Relaxed structures: In0.5Ga0.5P/In0.5625Al0.4375As0.5P0.5 on GaAs(001)

Each layer is strained to the substrate's lattice, and an alloy is one quasirandom cell.

A superlattice of the two layers (Al10As12Ga12In26P36), relaxed in r2SCAN:
96
Lattice="7.9917 0 0 0 7.9917 0 0 0 34.8073" pbc="T T T"
In 7.945 0.004 0.641
Ga 7.951 3.997 0.605
Ga 4.041 0.035 0.692
Ga 4.023 3.957 0.67
P 1.979 3.969 1.886
P 2.095 0.031 2.002
P 5.999 4.069 2.004
P 5.893 7.912 2.135
In 2.029 5.958 3.448
In 2.028 2.04 3.511
In 5.969 2.036 3.523
Ga 5.954 5.949 3.457
P 7.881 5.989 4.814
P 4.1 5.885 4.933
P 0.007 1.992 4.987
P 3.996 2.11 5.086
Ga 4.035 4.043 6.425
In 7.957 4.044 6.422
In 7.948 7.934 6.427
In 4.03 7.95 6.424
P 2.105 4.11 7.783
P 5.889 4.005 7.897
P 1.993 7.878 7.903
P 5.99 0.003 8.018
In 2.026 2.036 9.247
Ga 2.033 5.953 9.242
Ga 5.956 2.04 9.27
Ga 5.964 5.963 9.256
P 0.003 5.883 10.511
P 7.884 2.117 10.627
P 3.997 5.988 10.601
P 4.096 2.001 10.718
Ga 4.022 4.037 11.968
Ga 7.953 4.043 11.989
Ga 4.03 7.948 11.965
In 7.967 7.956 11.972
P 2.012 4.016 13.236
P 5.967 4.118 13.343
P 2.117 7.979 13.319
P 5.881 7.873 13.41
In 2.073 2.027 14.786
In 5.934 2.014 14.765
In 2.059 5.97 14.843
Ga 5.938 5.982 14.816
P 7.99 1.992 16.182
P 7.876 5.993 16.151
P 4.015 2.014 16.415
P 4.123 5.972 16.366
Al 4.075 3.994 17.727
In 7.913 3.989 17.684
Al 4.042 7.989 17.681
In 7.945 7.989 17.693
As 2.081 4.019 19.101
As 2.103 7.978 19.134
P 5.903 3.894 19.214
As 5.88 0.101 19.268
In 2.042 2.022 20.741
Al 5.955 2.072 20.713
In 5.971 5.929 20.704
In 2.01 5.982 20.763
P 7.875 2.018 22.084
P 4.122 2.127 22.212
P 7.969 5.978 22.226
As 4.011 5.881 22.387
In 7.903 0.04 23.671
In 4.069 0.098 23.716
In 7.958 3.955 23.725
Al 4.032 3.9 23.776
P 2.096 3.858 25.129
As 1.985 0.115 25.221
P 5.895 3.971 25.241
P 5.992 0.012 25.332
Al 5.997 2.012 26.607
Al 1.999 2.062 26.647
In 2.073 5.918 26.616
Al 5.945 5.971 26.565
P 7.98 2.047 27.877
As 7.88 5.955 27.998
As 4.015 2.007 28.079
As 4.14 5.981 28.213
In 7.956 0.089 29.465
Al 4.033 0.042 29.555
Al 4.078 3.946 29.582
In 7.9 3.91 29.568
As 2.068 0.037 30.97
As 2.091 3.959 30.955
As 5.921 0.144 31.089
P 5.881 3.853 31.093
In 1.99 5.982 32.537
In 5.988 5.951 32.493
Al 5.949 2.051 32.618
In 2.045 2.012 32.653
P 7.875 2.096 33.995
P 7.972 5.9 34.032
P 4.117 1.994 34.133
As 4.005 6.001 34.146
